Relaxed structures from a DFT study of interstitial H in amorphous Ga-Zn oxide (Ga:Zn = 1:5)

They can include metastable forms and reference structures, such as a clean host or a free molecule. Learned potentials proposed many of the starting structures, and made any amorphous part.

A periodic cell (Ga12HO78Zn60, charge +1), relaxed in HSE06:
151
Lattice="12.4148 0 0 0 12.4148 0 0 0 12.4148" pbc="T T T"
Zn 11.045 8.291 0.268
Ga 0.374 11.451 0.253
Zn 9.06 6.019 0.728
Zn 10.657 1.417 0.93
O 1.628 4.781 0.961
O 9.281 7.906 1.027
O 4.609 5.26 1.235
Zn 5.379 0.285 1.295
O 10.951 5.076 1.305
O 0.137 7.895 1.322
Zn 7.529 9.492 1.278
O 5.943 8.248 1.421
O 3.518 0.632 1.453
O 9.725 12.176 1.554
Zn 6.769 3.339 1.655
O 7.588 5.169 1.669
Zn 0.428 6.115 1.726
O 6.309 11.066 1.874
O 6.806 1.453 1.953
Zn 6.024 6.402 2.015
Ga 3.035 5.024 2.149
O 0.639 11.222 2.082
Zn 0.455 9.306 2.526
Zn 7.855 12.162 2.504
Zn 2.712 11.726 2.565
O 11.355 2.126 2.661
Ga 11.187 3.992 2.826
Zn 9.369 8.221 2.93
Zn 5.266 9.722 2.863
O 2.419 6.537 2.961
Zn 0.213 0.603 3.086
O 8.511 10.089 3.092
Zn 10.281 11.049 3.199
O 3.629 3.722 3.347
O 3.467 10.167 3.313
O 0.21 4.872 3.537
Zn 8.263 4.894 3.527
O 10.958 9.231 3.5
O 1.961 0.701 3.81
O 6.73 3.667 3.771
O 5.291 6.099 3.907
Zn 6.67 1.698 3.983
O 9.826 3.897 4.045
O 8.464 6.805 3.967
Ga 3.143 2.044 4.051
O 8.328 0.702 4.239
Zn 10.104 1.529 4.246
Zn 0.9 6.648 4.345
O 0.966 8.65 4.337
O 11.309 12.239 4.333
Ga 5.134 4.267 4.409
Zn 3.579 6.873 4.464
O 6.16 9.008 4.525
O 4.824 1.577 4.586
Zn 6.687 7.158 4.82
Zn 2.539 9.664 4.877
Zn 7.87 9.894 4.926
Ga 11.694 8.805 5.121
Zn 0.835 4.16 5.225
O 11.509 7.008 5.424
O 2.177 2.807 5.525
Zn 9.524 6.943 5.591
O 2.15 5.75 5.674
Zn 12.413 11.619 5.831
O 3.544 8.224 5.859
Zn 10.342 3.899 5.98
Zn 5.088 9.342 6.093
O 10.057 2.029 6.217
O 4.844 4.221 6.198
O 8.911 8.668 6.244
Zn 8.42 0.652 6.322
Zn 5.031 1.024 6.418
O 1.72 10.599 6.413
O 7.926 11.101 6.443
O 11.526 9.951 6.537
O 5.026 11.318 6.532
Zn 3.014 4.204 6.669
O 6.798 6.556 6.658
Zn 1.782 1.47 6.809
O 12.135 4.174 6.79
O 9.656 5.471 6.833
O 6.807 1.48 6.985
O 0.201 0.6 7.111
Zn 2.542 7.079 7.121
Zn 11.803 6.12 7.167
Zn 9.682 10.279 7.26
Zn 3.213 11.33 7.336
O 3.406 0.887 7.521
Zn 5.363 5.553 7.539
Ga 11.021 1.268 7.623
Zn 8.026 5.267 7.577
Zn 7.621 8.085 7.61
Ga 6.515 11.112 7.622
Zn 0.716 9.469 7.685
O 6.063 9.244 7.842
O 9.801 12.338 7.779
O 0.793 7.477 7.855
O 3.717 6.121 8.313
Zn 6.715 2.601 8.511
O 2.114 3.902 8.482
O 6.735 4.626 8.745
H 2.416 4.803 8.719
Zn 12.332 3.94 8.838
O 11.586 5.772 9.133
O 11.398 2.19 9.213
O 3.631 10.891 9.219
O 8.27 7.31 9.315
O 9.579 9.926 9.258
O 6.93 11.675 9.295
Zn 3.989 0.385 9.432
Zn 4.93 9.405 9.436
Zn 8.841 11.845 9.38
O 5.041 2.055 9.483
O 0.652 9.348 9.635
Zn 3.345 2.904 9.727
Ga 0.319 7.284 9.734
Zn 9.952 6.459 9.964
O 7.93 2.248 10.091
Zn 3.577 6.701 10.123
Zn 7.117 6 10.198
Zn 11.236 9.727 10.206
Zn 8.187 9.06 10.333
Zn 9.847 1.843 10.386
O 2.424 1.334 10.5
Zn 2.351 9.92 10.514
O 1.655 6.41 10.655
O 3.716 8.514 10.749
Zn 0.547 1.693 10.822
O 11.19 7.767 10.784
O 6.315 9.22 10.8
O 9.819 0.018 10.898
Zn 6.211 1.694 11.016
O 0.347 3.725 10.999
O 3.433 4.299 11.087
O 5.46 6.289 11.116
Zn 6.491 11.117 11.208
O 8.818 5.442 11.254
Zn 8.185 3.636 11.446
Ga 1.731 4.819 11.558
O 5.318 0.125 11.676
O 1.971 11.145 11.902
Ga 4.988 4.714 11.96
Zn 5.226 8.15 12.028
O 8.247 10.317 12.049
Zn 3.087 0.346 12.057
O 6.286 3.42 12.108
Zn 11.267 4.063 12.126
O 9.876 2.77 12.165
O 11.318 10.336 12.168
Ga 9.725 11.338 12.315
O 12.265 0.784 12.378

A periodic cell (Ga12HO78Zn60, charge -1), relaxed in r2SCAN:
151
Lattice="12.4148 0 0 0 12.4148 0 0 0 12.4148" pbc="T T T"
Ga 0.404 11.459 0.249
Zn 11.032 8.282 0.269
Zn 9.065 6.027 0.728
Zn 10.68 1.447 0.901
O 1.647 4.789 0.965
O 9.267 7.923 1.054
O 4.63 5.232 1.222
Zn 5.405 0.297 1.269
O 10.942 5.104 1.317
O 0.119 7.903 1.345
Zn 7.548 9.466 1.272
O 3.542 0.597 1.411
O 5.941 8.245 1.424
Zn 6.782 3.353 1.622
O 9.751 12.205 1.584
O 7.589 5.181 1.673
Zn 0.468 6.13 1.753
O 6.824 1.463 1.941
O 6.32 11.068 1.868
Zn 6.015 6.399 2.022
O 0.653 11.231 2.088
Ga 3.056 5.021 2.157
Zn 0.442 9.325 2.541
Zn 7.867 12.148 2.525
Zn 2.738 11.734 2.56
O 11.358 2.147 2.653
Ga 11.183 4.02 2.843
Zn 5.286 9.715 2.87
O 2.422 6.544 2.961
Zn 9.377 8.221 2.967
Zn 0.223 0.625 3.082
O 8.516 10.109 3.103
Zn 10.291 11.073 3.232
O 3.48 10.162 3.299
O 3.617 3.72 3.364
O 0.224 4.878 3.546
Zn 8.244 4.891 3.542
O 10.958 9.25 3.513
O 1.979 0.71 3.771
O 6.701 3.679 3.768
O 5.272 6.091 3.907
Zn 6.663 1.712 3.952
O 8.471 6.801 3.979
O 9.816 3.908 4.068
O 8.332 0.75 4.241
Zn 10.127 1.569 4.237
Ga 3.096 2.078 4.165
O 0.968 8.663 4.347
O 11.334 12.262 4.347
Zn 0.871 6.657 4.367
Ga 5.1 4.256 4.462
Zn 3.56 6.844 4.503
O 6.171 8.991 4.519
O 4.836 1.624 4.606
Zn 6.671 7.139 4.827
Zn 2.574 9.655 4.874
Zn 7.887 9.858 4.947
Zn 0.873 4.156 5.246
Ga 11.687 8.831 5.151
O 11.495 7.026 5.427
O 2.195 2.837 5.601
Zn 9.493 6.901 5.647
O 2.134 5.793 5.688
Zn 0.094 11.692 5.835
O 3.569 8.228 5.872
Zn 10.28 3.923 6.05
Zn 5.137 9.326 6.144
O 10.097 2.016 6.198
O 4.778 4.256 6.245
Zn 8.47 0.661 6.309
O 8.938 8.655 6.253
Zn 4.94 0.967 6.385
O 1.722 10.573 6.402
O 7.993 11.096 6.41
O 11.531 10.013 6.543
O 4.995 11.269 6.498
O 6.863 6.485 6.631
H 7.719 3.268 6.842
O 12.105 4.202 6.759
Zn 2.965 4.35 6.92
O 9.648 5.519 6.962
O 0.278 0.657 7.125
Zn 2.513 7.132 7.136
O 6.716 0.97 7.189
Zn 1.768 1.812 7.231
Zn 7.884 4.825 7.243
Zn 11.745 6.119 7.188
Zn 9.678 10.287 7.272
Zn 3.19 11.318 7.343
O 3.387 0.838 7.53
Ga 11.073 1.273 7.624
Zn 5.404 5.571 7.592
Zn 7.647 8.016 7.625
Ga 6.55 11.35 7.574
Zn 0.698 9.491 7.696
O 6.155 9.283 7.831
O 9.816 12.374 7.805
O 0.757 7.496 7.857
O 3.699 6.099 8.252
Zn 6.763 2.605 8.382
O 1.96 3.473 8.377
Zn 0.049 3.938 8.807
O 6.682 4.694 8.839
O 11.435 2.195 9.229
O 11.631 5.748 9.166
O 3.675 10.912 9.232
O 9.637 9.966 9.27
Zn 4.001 0.428 9.41
O 5.061 2.112 9.419
O 8.31 7.398 9.374
Zn 5.013 9.431 9.393
O 6.997 11.579 9.352
Zn 8.876 11.876 9.41
Zn 3.338 2.969 9.64
O 0.681 9.368 9.646
Ga 0.329 7.276 9.747
Zn 9.96 6.456 9.897
O 7.952 2.251 10.017
Zn 7.142 6.051 10.136
Zn 3.569 6.66 10.067
Zn 11.269 9.733 10.218
Zn 8.196 9.132 10.319
Zn 9.869 1.872 10.361
O 2.449 1.352 10.508
Zn 2.407 9.916 10.49
O 1.668 6.458 10.711
O 3.753 8.494 10.67
Zn 0.563 1.726 10.795
O 11.196 7.772 10.79
O 6.327 9.235 10.843
O 9.845 0.056 10.938
Zn 6.237 1.711 10.931
O 0.34 3.741 11.034
O 3.445 4.33 11.044
O 5.485 6.316 11.121
Zn 6.493 11.127 11.238
Zn 8.178 3.675 11.341
O 8.885 5.451 11.259
Ga 1.739 4.829 11.552
O 5.35 0.167 11.656
Ga 5.013 4.723 11.921
O 2 11.121 11.898
Zn 3.099 0.351 12.022
Zn 5.23 8.132 12.009
O 6.31 3.419 12.077
Zn 11.226 4.123 12.1
O 8.271 10.334 12.075
O 9.863 2.789 12.152
O 11.338 10.338 12.188
Ga 9.75 11.356 12.343
O 12.303 0.8 12.377

A periodic cell (Ga12HO78Zn60, charge -1), relaxed in HSE06:
151
Lattice="12.4148 0 0 0 12.4148 0 0 0 12.4148" pbc="T T T"
Zn 11.05 8.276 0.269
Ga 0.401 11.458 0.252
Zn 9.065 6.022 0.723
Zn 10.674 1.442 0.902
O 1.664 4.788 0.961
O 9.288 7.91 1.049
O 4.636 5.22 1.228
Zn 5.413 0.303 1.269
O 10.952 5.093 1.315
O 0.136 7.895 1.34
Zn 7.532 9.488 1.281
O 3.55 0.592 1.41
O 5.934 8.254 1.425
Zn 6.758 3.367 1.627
O 9.747 12.198 1.577
O 7.589 5.186 1.675
Zn 0.478 6.12 1.753
O 6.823 1.476 1.945
O 6.322 11.078 1.89
Zn 6.012 6.405 2.018
O 0.65 11.228 2.083
Ga 3.062 5.018 2.158
Zn 0.457 9.315 2.537
Zn 7.871 12.163 2.526
O 11.354 2.151 2.65
Zn 2.737 11.745 2.566
Ga 11.185 4.019 2.84
Zn 5.277 9.724 2.881
O 2.421 6.532 2.962
Zn 9.379 8.22 2.954
Zn 0.223 0.626 3.081
O 8.522 10.101 3.104
Zn 10.298 11.065 3.221
O 3.472 10.171 3.307
O 3.626 3.724 3.366
O 0.218 4.883 3.545
Zn 8.248 4.893 3.537
O 10.965 9.247 3.505
O 1.98 0.736 3.754
O 6.697 3.691 3.771
Zn 6.661 1.727 3.948
O 5.272 6.099 3.908
O 8.472 6.803 3.979
O 9.822 3.915 4.06
O 8.328 0.752 4.242
Zn 10.128 1.559 4.241
Ga 3.105 2.085 4.165
O 0.965 8.658 4.346
O 11.337 12.259 4.34
Zn 0.869 6.655 4.377
Ga 5.103 4.271 4.461
Zn 3.557 6.843 4.503
O 6.17 8.991 4.526
O 4.833 1.612 4.604
Zn 6.677 7.14 4.827
Zn 2.565 9.651 4.881
Zn 7.887 9.851 4.947
Ga 11.685 8.828 5.139
Zn 0.875 4.156 5.241
O 11.492 7.033 5.43
O 2.196 2.841 5.593
Zn 9.493 6.901 5.646
O 2.132 5.791 5.688
O 3.565 8.229 5.871
Zn 0.08 11.692 5.85
Zn 10.283 3.92 6.04
O 10.095 2.015 6.197
O 4.775 4.262 6.237
Zn 5.142 9.314 6.152
Zn 8.469 0.652 6.31
O 8.933 8.649 6.255
Zn 4.942 0.942 6.376
O 1.718 10.572 6.409
O 7.997 11.088 6.413
O 11.527 10.005 6.529
O 4.994 11.257 6.508
O 6.857 6.486 6.632
H 7.713 3.267 6.848
O 12.104 4.202 6.751
Zn 2.964 4.345 6.912
O 9.646 5.511 6.952
O 0.268 0.67 7.121
Zn 2.516 7.123 7.134
O 6.713 0.954 7.186
Zn 1.769 1.813 7.221
Zn 11.741 6.112 7.187
Zn 7.886 4.838 7.27
Zn 9.678 10.276 7.272
Zn 3.189 11.315 7.348
O 3.382 0.832 7.518
Ga 11.067 1.279 7.623
Zn 5.402 5.563 7.593
Zn 7.64 8.011 7.626
Ga 6.555 11.343 7.571
Zn 0.687 9.481 7.689
O 6.151 9.28 7.838
O 9.822 12.376 7.801
O 0.76 7.492 7.859
O 3.702 6.105 8.255
Zn 6.773 2.594 8.38
O 1.963 3.469 8.373
Zn 0.044 3.932 8.8
O 6.682 4.707 8.849
O 11.425 2.201 9.222
O 11.629 5.748 9.166
O 3.67 10.917 9.237
O 9.643 9.962 9.271
O 7.008 11.563 9.343
Zn 3.986 0.44 9.394
O 5.058 2.116 9.409
O 8.307 7.405 9.38
Zn 5.012 9.448 9.403
Zn 8.889 11.864 9.402
O 0.678 9.364 9.637
Zn 3.335 2.974 9.65
Ga 0.328 7.269 9.741
Zn 9.958 6.463 9.906
O 7.952 2.252 10.018
Zn 7.142 6.059 10.147
Zn 3.563 6.66 10.07
Zn 11.274 9.726 10.225
Zn 8.186 9.139 10.318
Zn 9.868 1.866 10.364
O 2.462 1.353 10.519
Zn 2.399 9.914 10.489
O 1.661 6.453 10.709
O 3.747 8.494 10.668
Zn 0.582 1.73 10.818
O 11.207 7.768 10.787
O 9.829 0.055 10.944
Zn 6.221 1.733 10.927
O 6.318 9.252 10.853
O 0.353 3.738 11.043
O 3.449 4.341 11.046
O 5.485 6.321 11.134
Zn 6.506 11.144 11.228
Zn 8.18 3.668 11.344
O 8.881 5.447 11.256
Ga 1.744 4.83 11.552
O 5.362 0.177 11.661
Ga 5.013 4.731 11.923
O 1.99 11.12 11.896
Zn 3.115 0.328 12.024
Zn 5.221 8.144 12.007
O 9.867 2.787 12.149
O 6.308 3.432 12.077
Zn 11.231 4.112 12.101
O 8.271 10.334 12.08
O 11.337 10.342 12.186
Ga 9.748 11.35 12.34
O 12.297 0.792 12.377

A periodic cell (Ga12HO78Zn60, charge -1), relaxed in r2SCAN:
151
Lattice="12.4148 0 0 0 12.4148 0 0 0 12.4148" pbc="T T T"
Zn 11.03 8.255 0.154
Ga 0.382 11.4 0.236
Zn 10.716 1.45 0.906
Zn 9.162 6.029 0.896
O 1.651 4.878 0.977
O 9.288 7.957 1.001
O 4.641 5.323 1.206
Zn 5.357 0.384 1.3
O 11.001 5.079 1.334
O 0.101 7.9 1.284
Zn 7.488 9.499 1.258
O 3.484 0.602 1.435
O 5.923 8.25 1.374
Zn 6.918 3.383 1.624
O 9.762 12.192 1.565
Zn 0.316 6.101 1.676
O 7.672 5.175 1.757
O 6.845 1.495 1.88
O 6.285 11.129 1.851
Zn 6.144 6.409 1.952
Ga 3.075 5.063 2.131
O 0.617 11.177 2.081
Zn 0.398 9.274 2.548
Zn 2.698 11.674 2.524
Zn 7.876 12.175 2.461
O 11.486 2.103 2.611
Ga 11.258 3.956 2.793
Zn 9.392 8.266 2.916
Zn 5.273 9.82 2.871
O 2.607 6.588 3.026
Zn 0.239 0.576 3.085
O 8.499 10.122 3.088
O 3.407 10.056 3.233
Zn 10.276 11.074 3.231
O 3.634 3.705 3.279
O 0.254 4.897 3.542
O 10.963 9.251 3.544
O 1.989 0.635 3.792
O 6.712 3.658 3.769
Zn 8.275 4.873 3.799
O 5.41 6.138 3.83
Zn 6.657 1.703 3.913
O 9.848 3.714 3.935
O 8.541 6.853 3.926
Ga 3.117 2.037 4.077
O 8.319 0.725 4.189
Zn 10.102 1.588 4.199
Zn 3.923 7.324 4.166
Ga 5.102 4.321 4.332
Zn 1.112 6.607 4.294
O 11.294 12.278 4.341
O 0.955 8.577 4.358
O 4.825 1.491 4.489
O 6.129 9.043 4.464
Zn 6.822 7.198 4.769
Zn 2.512 9.708 4.87
Zn 7.844 9.905 4.929
Zn 0.784 4.001 5.192
Ga 11.678 8.749 5.171
O 2.219 2.821 5.516
O 11.393 6.996 5.576
Zn 9.458 6.867 5.737
O 3.593 8.286 5.78
Zn 0.037 11.687 5.822
O 1.797 5.731 5.933
Zn 10.182 3.896 5.952
O 4.759 4.235 6.102
O 8.729 5.122 6.126
O 9.97 1.981 6.231
Zn 8.449 0.639 6.257
Zn 4.966 0.953 6.305
O 8.884 8.646 6.295
Zn 5.274 9.163 6.256
O 1.716 10.635 6.377
O 7.945 11.121 6.418
O 11.539 9.98 6.536
O 5.026 11.268 6.465
O 6.356 7.119 6.611
O 11.95 4.101 6.671
Zn 2.988 4.331 6.869
Zn 0.036 6.082 6.93
O 0.24 0.704 7.051
O 6.741 1.173 7.102
Zn 1.8 1.752 7.124
Zn 2.765 7.115 7.075
Zn 5.577 5.527 7.273
Zn 9.672 10.273 7.252
Zn 3.238 11.33 7.286
O 3.436 0.855 7.491
Ga 11.024 1.249 7.604
Ga 6.515 11.368 7.61
Zn 7.6 8.138 7.705
Zn 0.737 9.544 7.687
O 9.862 12.27 7.795
O 1.048 7.617 7.897
Zn 8.734 5.137 8.049
O 6.159 9.47 7.993
O 3.836 5.969 8.197
O 1.963 3.414 8.29
Zn 6.679 2.586 8.427
O 6.842 4.607 8.514
Zn 0.074 3.734 8.688
H 11.016 5.607 8.783
O 12.006 5.671 8.889
O 11.386 2.153 9.219
O 3.573 10.965 9.22
O 9.469 9.9 9.266
Zn 3.948 0.475 9.402
O 6.933 11.804 9.363
Zn 8.838 11.864 9.375
O 5.008 2.165 9.46
O 7.927 7.468 9.546
Zn 4.909 9.518 9.452
Zn 3.263 2.981 9.644
Ga 0.375 7.364 9.698
O 0.574 9.419 9.656
Zn 6.699 6.026 9.793
Zn 9.631 6.504 9.933
O 7.922 2.343 10.041
Zn 3.489 6.641 9.957
Zn 11.135 9.713 10.153
Zn 9.819 1.86 10.394
Zn 8.015 9.208 10.425
O 2.39 1.353 10.506
Zn 2.332 9.94 10.475
O 11.126 7.668 10.625
O 3.652 8.476 10.601
O 1.633 6.456 10.692
Zn 0.511 1.744 10.841
O 9.861 0.014 10.873
Zn 6.21 1.803 10.972
O 5.331 6.303 11.049
O 6.151 9.413 10.957
O 0.257 3.748 11.051
O 3.361 4.268 11.101
Zn 6.436 11.28 11.26
Zn 8.206 3.77 11.359
O 9.322 5.329 11.473
Ga 1.656 4.83 11.557
O 5.273 0.289 11.686
Zn 11.005 4.252 11.924
Ga 4.931 4.722 11.935
O 2.01 11.095 11.937
Zn 3.062 0.372 12.027
Zn 5.117 8.146 11.994
O 6.331 3.528 12.065
O 11.305 10.293 12.136
O 8.218 10.405 12.086
O 9.827 2.718 12.187
Ga 9.749 11.367 12.319
O 12.287 0.733 12.361

A periodic cell (Ga12HO78Zn60, charge -1), relaxed in HSE06:
151
Lattice="12.4148 0 0 0 12.4148 0 0 0 12.4148" pbc="T T T"
Zn 11.049 8.252 0.158
Ga 0.381 11.399 0.236
Zn 10.714 1.445 0.9
Zn 9.162 6.021 0.891
O 1.664 4.879 0.972
O 9.314 7.942 1.002
O 4.642 5.314 1.213
Zn 5.367 0.387 1.298
O 11.007 5.068 1.33
O 0.123 7.89 1.279
Zn 7.472 9.524 1.265
O 3.494 0.597 1.433
O 5.923 8.257 1.376
Zn 6.896 3.396 1.633
O 9.76 12.187 1.555
Zn 0.317 6.088 1.672
O 7.672 5.18 1.761
O 6.842 1.507 1.89
O 6.291 11.139 1.871
Zn 6.143 6.414 1.953
Ga 3.076 5.059 2.133
O 0.618 11.174 2.074
Zn 0.412 9.265 2.542
Zn 2.695 11.686 2.53
Zn 7.881 12.193 2.462
O 11.483 2.105 2.602
Ga 11.258 3.951 2.787
Zn 9.395 8.267 2.908
Zn 5.272 9.838 2.889
O 2.604 6.573 3.034
Zn 0.239 0.58 3.08
O 8.507 10.118 3.09
O 3.407 10.07 3.243
Zn 10.285 11.068 3.219
O 3.639 3.707 3.28
O 0.245 4.898 3.536
O 10.973 9.25 3.535
O 1.989 0.66 3.776
O 6.705 3.669 3.77
Zn 8.28 4.873 3.804
O 5.412 6.143 3.83
Zn 6.653 1.717 3.915
O 9.853 3.71 3.925
O 8.54 6.859 3.926
Ga 3.123 2.044 4.082
O 8.313 0.727 4.193
Zn 10.1 1.579 4.2
Zn 3.92 7.31 4.17
Ga 5.101 4.33 4.33
Zn 1.109 6.606 4.301
O 11.3 12.276 4.332
O 0.956 8.576 4.355
O 4.821 1.491 4.497
O 6.133 9.048 4.471
Zn 6.823 7.204 4.771
Zn 2.512 9.698 4.877
Zn 7.849 9.902 4.931
Zn 0.781 4.01 5.191
Ga 11.681 8.751 5.158
O 2.214 2.827 5.508
O 11.398 7.005 5.568
Zn 9.466 6.865 5.728
O 3.588 8.276 5.781
Zn 0.031 11.688 5.83
Zn 10.18 3.885 5.938
O 1.786 5.731 5.938
O 4.746 4.254 6.091
O 8.737 5.12 6.118
O 9.974 1.974 6.228
Zn 8.443 0.638 6.265
Zn 4.977 0.933 6.307
O 8.882 8.639 6.298
Zn 5.277 9.136 6.26
O 1.717 10.631 6.383
O 7.948 11.115 6.425
O 11.539 9.975 6.522
O 5.031 11.258 6.477
O 6.355 7.117 6.611
O 11.944 4.106 6.664
Zn 2.979 4.331 6.864
Zn 0.023 6.084 6.931
O 0.236 0.711 7.048
O 6.744 1.191 7.095
Zn 1.803 1.753 7.113
Zn 2.75 7.111 7.077
Zn 5.565 5.529 7.275
Zn 9.676 10.263 7.253
Zn 3.241 11.327 7.291
O 3.432 0.848 7.48
Ga 11.023 1.249 7.601
Ga 6.519 11.335 7.609
Zn 7.599 8.13 7.708
Zn 0.726 9.541 7.683
O 9.868 12.27 7.789
O 1.036 7.616 7.899
Zn 8.723 5.128 8.042
O 6.15 9.455 7.998
O 3.829 5.981 8.2
O 1.965 3.406 8.288
Zn 6.674 2.591 8.43
O 6.829 4.62 8.52
Zn 0.071 3.73 8.67
H 11.029 5.597 8.787
O 12.008 5.666 8.89
O 11.376 2.158 9.206
O 3.57 10.967 9.224
O 9.476 9.896 9.268
O 6.944 11.787 9.348
Zn 3.929 0.484 9.387
Zn 8.852 11.851 9.366
O 5 2.168 9.456
Zn 4.906 9.53 9.465
O 7.924 7.475 9.555
O 0.576 9.415 9.649
Zn 3.257 2.985 9.657
Ga 0.377 7.362 9.696
Zn 6.702 6.036 9.803
Zn 9.631 6.512 9.939
O 7.919 2.345 10.04
Zn 3.488 6.638 9.969
Zn 11.141 9.704 10.161
Zn 9.817 1.855 10.39
Zn 8.007 9.212 10.426
O 2.4 1.354 10.517
Zn 2.328 9.938 10.476
O 11.139 7.668 10.624
O 3.649 8.474 10.605
O 1.627 6.454 10.693
O 9.842 0.014 10.88
Zn 0.527 1.752 10.862
Zn 6.194 1.825 10.97
O 6.143 9.429 10.966
O 0.264 3.748 11.061
O 3.363 4.282 11.102
O 5.331 6.304 11.059
Zn 6.449 11.294 11.244
Zn 8.21 3.757 11.365
O 9.317 5.325 11.47
Ga 1.657 4.832 11.558
O 5.289 0.296 11.69
Zn 11 4.25 11.921
Ga 4.929 4.729 11.94
O 2.002 11.093 11.936
Zn 3.075 0.353 12.031
Zn 5.112 8.156 11.996
O 6.327 3.539 12.068
O 11.304 10.297 12.135
O 8.22 10.402 12.088
O 9.831 2.715 12.179
Ga 9.747 11.361 12.315
O 12.282 0.724 12.357

A periodic cell (Ga12HO78Zn60, charge -1), relaxed in r2SCAN:
151
Lattice="12.4148 0 0 0 12.4148 0 0 0 12.4148" pbc="T T T"
Zn 11.055 8.266 0.232
Ga 0.421 11.4 0.263
Zn 9.179 6.001 0.741
Zn 10.728 1.43 0.907
O 1.645 4.837 0.998
O 9.303 7.903 1.075
O 4.629 5.317 1.202
Zn 5.384 0.318 1.3
O 10.984 5.049 1.307
O 0.119 7.866 1.349
Zn 7.585 9.441 1.311
O 3.519 0.577 1.45
O 5.958 8.241 1.387
Zn 6.878 3.371 1.611
O 9.759 12.175 1.601
O 7.688 5.189 1.691
Zn 0.31 6.062 1.716
O 6.827 1.482 1.901
O 6.335 11.09 1.877
Zn 6.126 6.391 1.96
Ga 3.062 5.05 2.146
O 0.678 11.165 2.106
Zn 7.882 12.17 2.49
O 11.479 2.074 2.625
Zn 0.434 9.264 2.573
Zn 2.743 11.666 2.565
Ga 11.231 3.933 2.79
Zn 5.329 9.741 2.853
Zn 9.436 8.144 3.006
Zn 0.263 0.555 3.098
O 2.553 6.543 3.076
O 8.529 10.025 3.11
Zn 10.286 11.013 3.233
O 3.611 3.712 3.309
O 3.49 10.062 3.296
O 0.206 4.866 3.565
Zn 8.284 4.857 3.638
O 10.989 9.208 3.563
O 6.688 3.68 3.729
O 2.012 0.633 3.818
Zn 6.636 1.713 3.921
O 9.808 3.692 3.922
O 5.412 6.14 3.85
Ga 3.061 2.082 4.147
O 8.615 6.747 4.11
O 8.298 0.724 4.197
Zn 10.12 1.529 4.167
Zn 3.881 7.286 4.174
O 11.317 12.223 4.33
Ga 5.084 4.307 4.36
Zn 1.028 6.578 4.359
O 0.998 8.588 4.381
O 6.173 8.972 4.508
O 4.805 1.628 4.582
Zn 6.81 7.148 4.845
Zn 2.533 9.7 4.897
Zn 7.911 9.843 4.96
Ga 11.725 8.769 5.199
Zn 0.558 4.024 5.32
O 2.062 2.849 5.534
O 11.483 6.999 5.562
O 3.636 8.246 5.801
Zn 0.048 11.691 5.837
Zn 9.566 6.865 5.878
Zn 9.857 3.815 5.981
O 1.681 5.728 6.021
O 4.665 4.301 6.12
Zn 5.179 9.383 6.139
O 10.047 1.891 6.163
Zn 8.471 0.631 6.266
O 8.901 8.661 6.318
Zn 4.959 1.024 6.373
O 1.736 10.63 6.397
O 7.959 11.117 6.409
O 5.01 11.33 6.494
O 11.553 9.992 6.561
O 11.691 4.181 6.748
O 6.865 6.572 6.683
Zn 2.866 4.322 6.834
Zn 8.016 4.907 7.022
O 0.249 0.653 7.126
O 6.751 1.123 7.143
Zn 12.355 6.121 7.114
Zn 2.686 7.14 7.08
Zn 1.75 1.785 7.193
Zn 9.69 10.279 7.286
Zn 3.199 11.388 7.335
Zn 5.408 5.517 7.435
O 3.413 0.905 7.533
Ga 11.036 1.258 7.632
Ga 6.541 11.359 7.594
H 10.281 5.416 7.72
Zn 7.642 8.081 7.743
Zn 0.736 9.583 7.747
O 9.575 6.078 7.793
O 9.843 12.297 7.838
O 6.136 9.35 7.856
O 1.031 7.654 7.954
O 3.77 6.05 8.241
O 1.887 3.451 8.329
Zn 6.717 2.532 8.479
O 6.789 4.539 8.552
Zn 12.399 3.905 8.817
O 11.866 5.783 9.07
O 11.385 2.178 9.243
O 3.643 10.956 9.225
O 9.542 9.903 9.292
Zn 3.983 0.46 9.444
Zn 4.975 9.482 9.405
O 6.941 11.703 9.354
Zn 8.845 11.831 9.415
O 5.012 2.15 9.499
Zn 3.25 2.976 9.631
O 8.112 7.403 9.563
O 0.635 9.486 9.693
Zn 6.917 5.971 9.829
Zn 9.953 6.516 9.773
Ga 0.394 7.31 9.762
Zn 3.528 6.668 10.026
O 7.929 2.27 10.079
Zn 11.209 9.745 10.202
Zn 9.839 1.824 10.411
O 2.409 1.345 10.522
Zn 8.145 9.115 10.463
Zn 2.39 9.944 10.496
O 3.729 8.499 10.633
O 11.201 7.764 10.736
Zn 0.524 1.734 10.829
O 1.696 6.491 10.791
O 6.251 9.336 10.88
O 9.855 12.406 10.921
Zn 6.212 1.772 11.016
O 5.446 6.28 11.027
O 0.3 3.741 11.057
O 3.392 4.274 11.091
Zn 8.23 3.735 11.345
O 9.371 5.298 11.285
Zn 6.472 11.197 11.26
Ga 1.691 4.831 11.579
O 5.321 0.218 11.692
Zn 11.035 4.231 11.893
Ga 4.964 4.731 11.92
Zn 5.213 8.128 11.974
O 2.048 11.092 11.964
Zn 3.068 0.375 12.052
O 6.351 3.516 12.07
O 8.261 10.336 12.112
O 9.84 2.714 12.197
O 11.336 10.301 12.208
O 12.31 0.729 12.372
Ga 9.763 11.339 12.361
